Relaxed structures: amorphous SiO2/HfO2 with an oxide layer of 75% Zr and 25% V

Each slab has the added oxide between SiO2 below and HfO2 above. Learned potentials melted, quenched and relaxed it. DFT then relaxed only its middle, for up to 12 steps.

A slab (Hf24O113Si24V2Zr6), relaxed in r2SCAN:
169
Lattice="10.5 0 0 0 10.5 0 0 0 29" pbc="T T F"
O 1.498 8.148 5.007
O 4.139 8.991 5.137
O 9.318 9.075 5.109
O 3.448 6.298 5.427
O 6.758 9.815 5.376
Si 2.994 7.885 5.61
Si 0.307 8.926 5.798
O 0.81 10.486 5.901
Si 8.231 9.89 6.035
Si 5.265 9.789 6.063
O 5.073 0.924 6.237
O 8.931 0.849 6.427
O 4.364 3.748 6.468
O 0.397 2.699 6.679
Si 3.603 5.219 6.688
Si 0.012 1.104 6.79
Si 4.455 2.186 7.074
O 2.082 4.79 7.118
O 2.825 8.132 7.218
O 10.45 8.149 7.216
O 2.952 1.601 7.273
O 5.263 8.869 7.44
O 8.076 9.159 7.468
Si 1.056 3.74 7.788
O 4.382 6.175 7.795
O 8.307 6.559 7.887
Si 9.045 8.014 8.046
Si 4.171 7.804 8.076
O 0.596 0.721 8.288
O 5.297 2.321 8.473
Si 2.056 1.378 8.606
O 6.665 4.502 8.588
O 10.365 4.466 8.594
O 1.788 2.92 9.02
Si 7.466 5.807 9.06
O 2.914 0.452 9.588
Si 6.067 3.255 9.575
O 3.892 8.343 9.555
O 9.408 8.387 9.565
O 6.338 6.781 9.698
Si 10.151 5.143 10.05
O 8.564 5.436 10.184
O 0.51 6.511 10.266
O 1.519 8.934 10.31
Si 3.009 9.496 10.286
O 7.268 2.564 10.453
Si 0.179 8.082 10.52
O 4.919 3.608 10.739
O 6.191 8.985 10.944
Si 6.014 7.379 11.154
O 0.012 4.181 11.304
O 4.545 7.021 11.738
O 3.771 9.841 11.684
O 10.185 8.567 11.954
Si 5.366 9.88 12.002
O 6.019 0.797 12.242
O 7.047 6.761 12.213
Zr 7.642 1.934 12.351
Si 4.702 3.62 12.375
O 8.948 0.401 12.658
Si 9.997 4.586 12.788
O 3.73 4.853 12.811
O 9.469 6.126 12.812
O 6.224 3.788 12.968
Si 3.757 6.455 13.038
Si 9.547 9.469 13.12
O 4.056 2.384 13.241
O 8.784 3.582 13.205
Si 8.16 6.908 13.348
O 2.308 7.134 13.273
O 5.598 8.925 13.332
O 8.389 8.469 13.707
O 0.674 4.58 13.868
O 0.278 9.531 14.226
O 4.574 6.704 14.471
O 7.143 2.001 14.617
O 7.662 6.084 14.681
Hf 7.247 3.992 14.751
Zr 1.309 7.634 14.979
V 5.098 8.733 14.951
Zr 3.927 1.909 15.187
O 0.457 2.183 15.293
O 5.192 10.474 15.287
O 3.363 8.646 15.493
O 10.008 7.102 15.596
O 2.975 3.611 15.706
Zr 0.941 4.01 15.705
O 8.745 0.145 15.885
Hf 0.172 0.344 15.896
O 2.562 0.588 15.935
O 5.783 4.497 16.024
O 2.021 5.996 15.961
O 6.206 8.243 16.055
O 8.907 4.194 16.159
Zr 4.011 5.526 16.232
Hf 6.955 0.806 16.278
Hf 8.62 6.252 16.604
O 5.197 2.051 16.711
O 1.313 9.008 16.671
Si 2.804 9.655 16.676
O 4.339 6.939 17.696
O 0.345 0.637 17.826
O 7.508 2.133 17.792
O 0.761 3.445 17.857
O 3.836 9.714 17.931
O 9.925 5.612 17.999
O 7.45 7.206 18.012
O 6.866 10.094 17.974
O 3.839 4.507 18.107
O 7.306 4.573 18.344
Zr 5.755 8.353 18.311
Hf 5.594 3.293 18.372
Hf 9.065 3.49 18.353
O 3.411 2.068 18.634
V 2.059 3.114 18.997
Hf 7.432 0.673 19.62
O 9.137 1.864 19.642
Hf 3.832 5.965 19.604
O 2.06 6.927 19.615
Hf 0.17 0.362 19.717
Hf 3.882 0.381 19.713
O 5.666 1.738 19.689
Hf 7.441 6.039 19.787
Hf 0.205 6.176 19.799
O 5.63 7.074 19.904
O 1.331 2.101 20.04
O 2.148 4.474 20.118
O 5.451 4.489 20.143
O 9.084 7.149 20.147
O 5.496 9.686 20.1
O 2.062 10.015 20.142
O 9.158 4.516 20.156
O 8.981 9.855 20.154
O 0.299 0.438 21.828
O 3.784 0.431 21.822
O 7.304 0.433 21.827
O 0.3 5.688 21.823
O 3.8 5.684 21.826
O 7.282 5.687 21.828
O 0.294 3.165 22.025
O 3.793 3.155 22.009
O 7.289 3.16 22.015
O 0.299 8.411 22.015
O 3.797 8.407 22.017
O 7.3 8.411 22.025
Hf 2.047 4.278 22.306
Hf 5.539 4.28 22.31
Hf 9.041 4.276 22.308
Hf 2.048 9.528 22.308
Hf 5.547 9.522 22.307
Hf 9.051 9.53 22.314
Hf 0.295 1.692 23.412
Hf 3.791 1.691 23.404
Hf 7.292 1.694 23.406
Hf 0.299 6.944 23.406
Hf 3.796 6.94 23.41
Hf 7.295 6.94 23.412
O 2.043 0.4 23.784
O 5.542 0.4 23.77
O 9.049 0.402 23.785
O 2.048 2.842 23.834
O 5.539 2.84 23.834
O 9.037 2.841 23.834
O 5.541 5.648 23.788
O 2.048 5.651 23.777
O 9.044 5.651 23.774
O 2.046 8.092 23.836
O 5.546 8.09 23.837
O 9.051 8.09 23.837

A slab (Hf24O113Si24V2Zr6), relaxed in r2SCAN:
169
Lattice="10.5 0 0 0 10.5 0 0 0 30" pbc="T T F"
O 9.98 6.447 5.454
O 8.835 9.25 5.475
O 1.002 4.284 5.8
O 8.344 1.584 5.882
Si 9.176 7.733 6.093
O 3.7 4.014 6.218
O 8.813 4.104 6.196
O 5.351 8.254 6.249
O 4.013 0.08 6.256
O 2.123 1.965 6.321
Si 10.143 5.045 6.295
O 7.734 7.048 6.285
Si 8.335 0.041 6.404
O 6.27 3.27 6.466
Si 2.203 3.553 6.626
Si 7.845 2.907 6.717
O 1.362 9.98 6.68
O 6.756 10.362 6.743
O 5.545 5.747 6.836
Si 2.582 0.539 6.908
Si 5.262 9.753 6.872
Si 5.084 4.227 7.034
Si 6.294 7.138 6.966
O 10.095 8.07 7.389
O 9.394 0.018 7.659
Si 0.196 9.522 7.745
O 10.331 5.324 7.897
O 1.98 3.914 8.214
O 7.871 2.614 8.332
O 2.798 0.661 8.508
O 6.611 7.559 8.513
O 4.989 9.603 8.459
O 4.756 4.007 8.604
Si 0.583 4.335 8.944
O 10.26 2.956 9.116
O 0.914 9.46 9.194
Si 6.203 8.789 9.479
Si 8.741 2.572 9.675
Si 2.258 10.186 9.682
Si 4.775 4.99 9.929
O 7.614 9.562 9.949
O 3.178 8.907 10.037
O 3.687 6.222 10.065
O 6.221 5.639 10.311
O 0.738 4.874 10.402
O 8.927 1.188 10.463
O 7.706 3.388 10.723
Si 3.027 7.527 10.876
O 5.782 8.094 10.904
O 1.821 0.578 10.952
O 4.745 3.736 10.989
O 1.455 7.194 11.125
Si 8.559 10.263 11.12
Si 6.221 3.143 11.394
O 6.016 1.545 11.513
Si 1.096 5.718 11.714
Si 6.239 6.644 11.653
O 10.047 9.857 11.773
Si 0.921 0.168 12.242
O 3.513 7.983 12.348
O 2.423 5.118 12.384
O 7.655 6.632 12.419
O 7.615 10.292 12.473
O 5.102 6.052 12.621
O 10.342 5.628 12.7
Si 6.201 0.556 12.779
O 6.199 3.737 12.928
O 4.862 10.212 12.944
O 0.503 1.486 13.115
O 2.101 10.012 13.232
Si 3.583 9.253 13.313
O 3.693 2.573 13.54
Zr 3.928 4.613 13.53
Zr 8.746 5.522 13.828
O 6.646 1.429 14.141
Si 6.66 3.065 14.329
O 8.247 3.451 14.293
Hf 1.998 2.222 14.433
O 3.873 8.758 14.797
Zr 9.24 1.568 14.858
O 2.205 4.151 14.865
O 7.095 6.052 15.159
O 10.195 10.263 15.168
O 0.133 2.792 15.344
O 4.257 5.758 15.276
O 5.788 3.72 15.486
O 9.726 5.67 15.477
O 2.121 0.974 16.067
V 5.917 5.539 16.157
Zr 3.436 7.467 16.22
O 1.678 8.689 16.177
Zr 0.795 4.611 16.328
V 0.963 10.15 16.306
O 8.545 1.435 16.604
O 1.898 6.264 16.782
O 5.339 7.149 16.872
O 1.573 3.391 17.662
O 6.542 5.211 17.785
O 0.46 10.402 17.941
O 10.428 5.287 18.348
O 3.423 7.955 18.403
O 6.859 0.018 18.473
O 3.549 0.184 18.466
Hf 8.514 1.36 18.616
Hf 1.909 1.607 18.573
O 6.909 2.6 18.552
O 3.758 2.668 18.586
O 0.018 7.83 18.603
O 3.554 5.493 18.66
O 7.123 7.674 18.696
O 10.35 2.173 18.84
Hf 1.728 6.521 18.854
Hf 5.223 6.646 18.892
Hf 8.873 6.685 18.886
Zr 5.24 1.276 18.954
Hf 0.005 3.839 19.959
Hf 3.526 4.021 20.045
Hf 7.022 9.222 20.034
Hf 0.114 9.287 20.039
Hf 3.444 9.328 20.014
O 8.87 10.311 19.955
Hf 6.982 3.895 20.09
O 8.633 5.108 20.059
O 1.717 10.461 20.189
O 1.659 5.101 20.271
O 5.404 5.145 20.27
O 1.837 2.631 20.422
O 5.24 10.37 20.407
O 8.635 2.603 20.515
O 8.836 7.838 20.544
O 1.813 7.887 20.48
O 5.212 7.907 20.468
O 5.285 2.602 20.573
O 0.009 3.767 22.158
O 3.508 3.765 22.162
O 7.012 3.77 22.164
O 0.014 9.016 22.171
O 3.523 9.019 22.169
O 7.019 9.021 22.174
O 0.014 1.242 22.353
O 3.514 1.243 22.359
O 7.015 1.246 22.365
O 0.014 6.495 22.357
O 3.514 6.496 22.357
O 7.014 6.497 22.364
Hf 1.763 2.361 22.643
Hf 5.263 2.361 22.65
Hf 8.765 2.361 22.646
Hf 1.765 7.612 22.651
Hf 5.266 7.613 22.656
Hf 8.766 7.615 22.657
Hf 0.012 5.025 23.741
Hf 3.51 5.026 23.743
Hf 7.013 5.026 23.748
Hf 0.016 10.279 23.749
Hf 3.515 10.277 23.751
Hf 7.016 10.279 23.755
O 1.761 3.736 24.112
O 5.261 3.736 24.117
O 8.763 3.737 24.115
O 1.768 8.987 24.12
O 5.266 8.989 24.125
O 8.766 8.988 24.128
O 1.762 0.929 24.174
O 5.262 0.929 24.179
O 8.769 0.93 24.176
O 1.763 6.175 24.172
O 5.26 6.175 24.179
O 8.765 6.176 24.177

A slab (Hf24O113Si24V2Zr6), relaxed in r2SCAN:
169
Lattice="10.5 0 0 0 10.5 0 0 0 29" pbc="T T F"
O 6.786 10.088 5.027
O 9.535 0.22 5.232
O 4.285 0.281 5.22
O 1.712 0.873 5.155
O 4.627 8.132 5.286
O 4.343 5.45 5.534
O 7.779 2.079 5.586
O 3.583 2.873 5.579
O 2.183 6.984 5.602
Si 5.308 9.598 5.638
Si 8.001 0.454 5.765
Si 3.167 1.306 5.788
O 9.868 6.897 5.911
Si 0.483 0.132 5.967
Si 3.774 6.914 5.998
O 8.024 4.979 6.178
O 0.832 9.074 6.24
Si 4.42 4.039 6.362
Si 0.841 7.464 6.389
Si 7.532 3.424 6.51
O 5.934 3.531 6.568
Si 8.569 6.41 6.801
O 7.524 7.674 7.042
O 5.565 9.463 7.235
O 7.997 10.326 7.294
O 0.487 0.898 7.414
O 3.092 1.121 7.393
O 3.866 6.94 7.642
Si 7.041 9.083 7.796
O 8.294 2.97 7.861
O 3.903 4.361 7.876
O 1.005 6.893 7.913
O 9.058 6.115 8.311
Si 1.804 0.98 8.358
Si 3.947 5.738 8.749
Si 10.431 6.515 9.055
O 1.925 9.973 9.066
O 6.491 1.832 9.385
O 1.605 2.143 9.44
Si 7.868 2.723 9.431
O 7.068 8.981 9.381
O 5.249 6.219 9.662
O 2.792 5.785 9.843
O 10.465 7.903 9.868
O 0.314 5.252 9.983
Si 0.861 9.262 10.094
O 10.171 10.342 10.059
O 4.005 2.087 10.251
O 7.535 4.065 10.318
O 8.892 1.946 10.417
Si 5.482 1.626 10.645
Si 2.5 2.347 10.778
Si 1.669 5.262 10.891
Si 6.776 9.465 10.877
O 5.544 0.028 11.036
Si 9.332 0.585 11.18
Si 5.364 6.663 11.217
O 2.17 3.803 11.356
O 1.566 9.02 11.512
O 6.375 8.038 11.632
O 8.037 10.162 11.581
O 5.952 2.637 11.83
Si 6.838 4.01 11.8
O 2.222 1.276 11.923
O 6.022 5.404 11.988
O 4.133 7.216 12.085
O 1.436 6.197 12.153
O 10.216 0.742 12.505
O 7.766 3.914 13.097
Zr 1.535 7.904 13.135
Si 1.208 0.991 13.156
Zr 5.16 8.211 13.663
O 10.275 8.092 14
O 1.883 10.226 13.975
O 1.03 2.253 14.122
O 3.209 8.024 14.387
O 9.518 5.064 14.505
Si 8.195 4.066 14.642
O 4.975 9.783 14.707
O 1.73 6.127 14.936
O 5.46 6.945 15.113
O 4.156 1.524 15.281
O 8.731 2.701 15.265
O 9.844 0.155 15.426
V 0.268 5.533 15.596
Zr 3.137 10.017 15.648
O 3.721 4.234 15.725
O 7.102 4.651 15.679
Hf 9.676 8.755 15.716
Hf 10.461 1.927 15.791
Zr 3.593 6.496 15.9
O 7.688 8.406 15.881
V 3.823 2.698 16.381
O 1.278 8.947 16.445
O 2.066 1.449 16.475
O 0.772 4.174 16.561
O 10.136 6.737 16.55
O 3.922 8.279 16.818
Zr 6.172 8.044 17.074
O 5.358 2.724 17.44
O 5.05 6.054 17.454
Hf 6.65 4.645 17.609
O 5.817 10.052 17.732
O 10.228 1.811 17.854
O 8.463 10.092 17.899
O 2.511 6.387 17.98
O 7.564 6.425 18
O 3.103 10.214 18.015
O 3.016 3.034 18.102
O 7.834 3.022 18.091
Hf 7.144 1.072 18.202
Hf 1.768 8.45 18.293
Hf 1.674 1.311 18.492
Hf 1.622 4.563 18.514
O 10.275 5.029 18.896
O 10.434 7.868 18.968
O 5.479 8.041 19.23
O 0.86 10.134 19.218
Hf 4.292 6.41 19.419
Hf 4.535 9.9 19.428
Hf 9.43 3.079 19.483
O 5.487 4.647 19.472
Hf 8.958 6.478 19.462
O 0.954 2.937 19.577
Zr 4.497 2.885 19.598
Hf 9.435 9.735 19.552
O 5.709 1.192 19.669
O 8.436 1.18 19.954
O 2.975 4.785 20.046
O 3.063 8.22 19.95
O 3.126 1.242 20.056
O 8.192 4.67 20.104
O 8.182 8.252 20.112
O 4.243 2.963 21.688
O 9.494 2.959 21.684
O 4.243 6.462 21.687
O 9.492 6.458 21.685
O 4.243 9.96 21.687
O 9.492 9.958 21.685
O 1.714 2.959 21.883
O 6.965 2.958 21.882
O 1.715 6.461 21.882
O 6.964 6.458 21.88
O 1.715 9.961 21.883
O 6.964 9.959 21.88
Hf 2.827 1.21 22.171
Hf 8.077 1.209 22.167
Hf 2.828 4.712 22.171
Hf 8.078 4.709 22.167
Hf 2.829 8.211 22.17
Hf 8.077 8.209 22.168
Hf 0.24 2.958 23.271
Hf 5.492 2.959 23.272
Hf 0.24 6.458 23.27
Hf 5.491 6.458 23.271
Hf 0.241 9.958 23.271
Hf 5.491 9.958 23.272
O 4.194 1.212 23.645
O 9.443 1.212 23.642
O 4.194 4.715 23.647
O 9.444 4.71 23.643
O 4.194 8.212 23.646
O 9.443 8.21 23.642
O 1.386 1.208 23.695
O 6.636 1.208 23.693
O 1.384 4.709 23.693
O 6.636 4.708 23.693
O 1.386 8.209 23.695
O 6.637 8.208 23.691

A slab (Hf24O113Si24V2Zr6), relaxed in r2SCAN:
169
Lattice="10.5 0 0 0 10.5 0 0 0 29" pbc="T T F"
O 9.969 1.146 5.248
O 10.209 9.089 5.16
O 5.078 9.391 5.225
O 7.659 10.104 5.151
O 5.818 1.536 5.265
O 4.571 6.675 5.341
O 2.568 8.235 5.361
O 1.618 2.688 5.511
Si 6.171 0 5.726
O 4.926 4.071 5.712
Si 9.177 10.267 5.681
O 2.42 5.132 5.752
Si 4.148 8.184 5.815
O 7.561 3.459 5.9
Si 1.2 8.951 5.875
O 1.77 10.483 5.886
Si 0.911 1.338 6.017
Si 6.017 2.934 6.104
Si 4.015 5.354 6.129
Si 1.333 4.062 6.345
O 10.188 4.301 6.352
Si 8.727 3.839 6.989
O 0.701 8.116 7.179
O 9.097 10.41 7.321
O 6.209 0.022 7.356
O 4.386 8.223 7.437
O 0.667 1.459 7.616
O 5.759 2.565 7.675
O 4.184 5.686 7.738
O 1.819 3.884 7.867
O 8.077 5.046 7.85
O 8.884 2.545 7.962
Si 9.695 1.157 8.207
Si 5.887 1.155 8.466
Si 4.749 7.035 8.498
O 6.361 6.863 8.708
Si 0.97 7.788 8.713
O 4.32 0.998 8.944
O 1.137 6.183 8.869
Si 2.072 4.891 9.098
O 2.309 8.588 9.066
Si 7.475 5.754 9.202
O 10.352 8.49 9.618
O 9.696 0.627 9.716
O 6.785 0.923 9.789
O 4.282 7.4 9.995
O 6.875 4.56 10.149
O 8.495 6.517 10.181
Si 3.721 1.03 10.427
O 2.851 4.649 10.372
Si 3.12 8.432 10.443
Si 9.972 9.762 10.574
O 2.429 1.924 10.731
O 3.503 9.972 10.857
Si 6.439 1.245 11.357
O 8.687 9.201 11.364
O 4.86 1.561 11.459
O 0.602 10.141 11.645
Si 7.133 4.144 11.71
O 2.327 7.969 11.729
O 7.256 2.53 11.773
Zr 8.287 7.396 11.995
O 0.543 3.047 12.1
Si 2.077 2.529 12.226
O 8.666 4.556 12.23
O 6.359 7.882 12.446
O 6.75 0.096 12.475
O 5.962 4.743 12.615
Zr 2.047 9.642 12.873
O 3.164 3.492 12.981
Si 9.816 3.63 13.031
O 2.365 1.217 13.235
V 5.811 9.266 13.314
O 4.154 9.473 13.36
O 9.072 2.391 13.739
Zr 4.257 5.243 13.729
O 9.295 7.336 13.654
O 0.074 4.598 14.047
O 2.664 6.401 13.997
O 1.218 8.7 14.399
Zr 7.851 1.078 14.547
O 5.907 1.682 14.481
O 8.996 9.793 14.527
Zr 4.01 2.103 14.569
O 5.39 6.519 14.733
O 6.319 9.245 14.887
Si 1.932 7.364 15.068
V 9.484 8.348 15.224
O 4.161 4.032 15.381
Si 0.277 5.01 15.593
O 0.526 6.654 15.608
O 3.347 1.03 16.004
O 8.055 7.681 16.052
O 1.66 4.439 16.166
O 2.997 7.833 16.156
O 8.415 1.274 16.334
O 9.397 4.64 16.348
Zr 5.96 7.452 16.307
O 10.094 8.744 16.802
Hf 3.292 4.473 17.358
O 4.668 6.217 17.558
O 5.201 8.906 17.552
O 4.481 2.841 17.796
O 7.125 6.329 17.849
Hf 3.282 1.163 17.976
O 2.027 2.755 18.021
O 7.095 2.871 17.965
Hf 8.336 4.53 18.017
O 2.409 9.749 18.116
O 2.217 6.159 18.171
Hf 3.363 7.9 18.16
Hf 8.651 7.907 18.205
O 7.71 9.754 18.198
Hf 8.424 1.242 18.301
O 9.577 5.995 18.692
O 9.504 3.098 18.811
O 10.24 0.728 19.006
O 4.842 0.791 19.246
Hf 5.742 2.808 19.446
Hf 6.036 9.593 19.416
Hf 0.787 2.646 19.542
Hf 5.79 6.151 19.525
O 10.158 8.259 19.473
Hf 0.978 9.758 19.538
O 4.609 4.54 19.605
Hf 0.82 6.345 19.567
O 4.742 7.919 19.759
O 7.212 4.56 19.936
O 7.335 7.912 19.939
O 2.085 1.039 20.009
O 7.24 1.073 19.985
O 1.515 4.479 20.043
O 2.099 7.974 19.989
O 0.817 2.742 21.638
O 6.067 2.744 21.642
O 0.822 6.245 21.64
O 6.07 6.242 21.641
O 0.82 9.746 21.641
O 6.07 9.745 21.642
O 3.345 2.744 21.84
O 8.596 2.743 21.837
O 3.349 6.242 21.838
O 8.598 6.243 21.835
O 3.348 9.744 21.838
O 8.597 9.743 21.845
Hf 2.234 0.992 22.123
Hf 7.485 0.993 22.127
Hf 2.235 4.493 22.125
Hf 7.484 4.493 22.124
Hf 2.237 7.993 22.124
Hf 7.486 7.993 22.126
Hf 4.82 2.743 23.229
Hf 10.072 2.742 23.225
Hf 4.822 6.241 23.228
Hf 10.071 6.242 23.226
Hf 4.822 9.743 23.227
Hf 10.074 9.742 23.229
O 0.87 0.994 23.598
O 6.118 0.995 23.6
O 0.867 4.492 23.595
O 6.117 4.492 23.598
O 8.926 4.493 23.648
O 0.869 7.994 23.597
O 3.678 7.994 23.65
O 6.119 7.991 23.599
O 3.677 0.993 23.651
O 8.928 0.995 23.653
O 3.675 4.494 23.653
O 8.928 7.99 23.652

A slab (Hf24O113Si24V2Zr6), relaxed in r2SCAN:
169
Lattice="10.5 0 0 0 10.5 0 0 0 30" pbc="T T F"
O 7.376 3.233 5.318
O 6.539 0.26 5.726
Si 7.037 1.801 6.103
O 9.09 5.178 6.218
O 6.461 5.6 6.272
Si 7.638 4.477 6.359
O 8.537 1.467 6.631
O 4.227 7.091 6.732
O 10.352 9.984 6.688
O 5.668 2.308 6.843
O 6.605 8.215 6.791
O 0.634 2.072 6.911
O 10.481 7.232 6.946
Si 6.073 9.755 6.943
Si 5.798 6.813 7.101
O 4.453 9.65 7.08
Si 9.944 0.983 7.218
O 2.06 8.692 7.213
O 3.15 3.108 7.308
O 0.946 4.693 7.32
Si 10.15 5.696 7.344
Si 3.575 8.362 7.55
Si 0.469 8.68 7.464
Si 1.544 3.213 7.649
O 7.687 3.846 7.857
Si 4.573 2.698 7.969
O 6.627 10.364 8.358
O 5.784 6.479 8.709
O 9.738 0.863 8.818
O 9.519 5.755 8.837
O 4.537 1.378 8.925
O 5.279 3.87 8.884
O 0.088 8.867 9.046
O 3.736 7.984 9.139
O 1.504 2.949 9.237
Si 6.876 3.673 9.242
Si 5.978 0.838 9.49
O 6.985 2.122 9.713
Si 0.003 10.301 9.79
Si 4.882 7.136 9.909
O 1.51 0.335 10.007
O 7.501 4.741 10.271
Si 8.992 5.38 10.299
Si 1.711 1.913 10.53
O 5.899 0.17 10.917
O 4.162 6.102 10.906
O 5.791 8.083 10.908
O 9.89 4.302 11.102
O 9.579 9.883 11.081
O 0.189 1.867 11.341
O 9.056 6.674 11.274
O 2.869 2.227 11.5
Si 5.938 9.387 11.832
Si 9.951 3.058 12.097
Si 4.316 5.771 12.486
Si 9.063 9.541 12.52
O 5.744 4.96 12.606
O 7.392 9.365 12.649
O 8.523 2.603 12.752
Si 9.395 6.595 12.864
O 3.05 4.927 13.019
O 4.859 9.709 13
O 0.286 5.981 13.342
O 9.438 8.165 13.311
O 2.066 0.273 13.363
O 0.376 3.277 13.43
O 4.512 7.089 13.432
O 8.146 5.819 13.583
O 9.46 0.113 13.662
Si 6.739 5.066 13.848
V 3.55 10.319 14.019
Zr 0.587 1.287 14.35
Si 7.958 2.344 14.269
Zr 1.577 4.784 14.286
O 7.054 1.027 14.468
O 6.96 3.603 14.527
O 3.233 9.015 14.994
Zr 7.565 9.719 15.021
O 4.04 1.125 15.062
O 5.976 5.775 15.108
O 1.986 2.767 15.286
O 9.216 2.322 15.363
O 2.874 6.135 15.419
Zr 4.566 7.394 15.428
O 0.766 10.496 15.795
O 5.97 8.964 15.942
Si 3.4 2.324 15.997
O 4.407 3.566 16.094
O 0.423 5.428 16.146
O 8.132 7.692 16.28
O 8.06 4.631 16.636
O 8.501 10.352 16.587
Hf 6.008 4.519 16.776
Hf 1.749 6.787 16.931
Hf 9.182 6.199 17.005
O 0.154 7.92 17.207
O 6.836 2.6 17.295
O 5.657 6.706 17.316
O 3.438 7.803 17.396
Hf 10.306 9.931 17.377
O 3.146 1.702 17.48
Zr 9.013 2.726 17.475
O 0.238 1.499 17.92
Hf 6.912 8.301 17.861
O 5.764 10.175 18.546
O 9.671 4.241 18.6
O 4.979 4.828 18.62
O 2.153 5.865 18.631
O 8.173 6.524 18.731
O 1.413 9.846 18.848
Zr 6.4 1.598 18.946
Hf 4.178 6.734 18.93
O 8.648 9.117 18.886
O 8.462 1.345 19.04
Hf 1.99 1.371 18.994
O 5.683 7.918 19.636
O 4.84 2.32 19.907
O 1.726 3.038 19.93
O 7.217 3.453 19.896
Hf 8.506 5.065 20.119
Hf 1.634 4.873 20.312
O 3.195 8.302 20.265
Hf 4.909 9.644 20.342
Hf 8.736 10.346 20.345
Hf 5.381 4.145 20.45
V 1.632 9.214 20.526
O 3.192 0.319 20.639
O 0.46 8.147 20.572
O 6.762 0.289 20.846
O 3.558 5.502 20.785
O 0.098 0.345 20.851
O 10.352 5.572 20.869
O 6.753 5.695 20.923
O 1.643 4.427 22.488
O 5.137 4.428 22.487
O 8.64 4.433 22.482
O 1.638 9.679 22.485
O 5.146 9.68 22.483
O 8.636 9.681 22.485
O 1.639 1.704 22.685
O 5.143 1.704 22.678
O 8.64 1.709 22.669
O 1.642 6.953 22.68
O 5.14 6.955 22.676
O 8.639 6.956 22.678
Hf 3.389 0.591 22.968
Hf 6.892 0.588 22.967
Hf 10.387 0.591 22.968
Hf 3.391 5.838 22.972
Hf 6.889 5.84 22.967
Hf 10.39 5.842 22.968
Hf 1.64 3.176 24.072
Hf 5.142 3.173 24.069
Hf 8.64 3.175 24.064
Hf 1.64 8.425 24.068
Hf 5.141 8.425 24.067
Hf 8.639 8.425 24.069
O 3.389 4.466 24.446
O 6.888 4.465 24.438
O 10.388 4.468 24.439
O 3.39 9.718 24.437
O 6.889 9.717 24.443
O 10.385 9.718 24.44
O 3.392 2.026 24.495
O 6.894 2.024 24.492
O 10.385 2.027 24.495
O 3.392 7.277 24.496
O 6.889 7.274 24.495
O 10.39 7.277 24.494
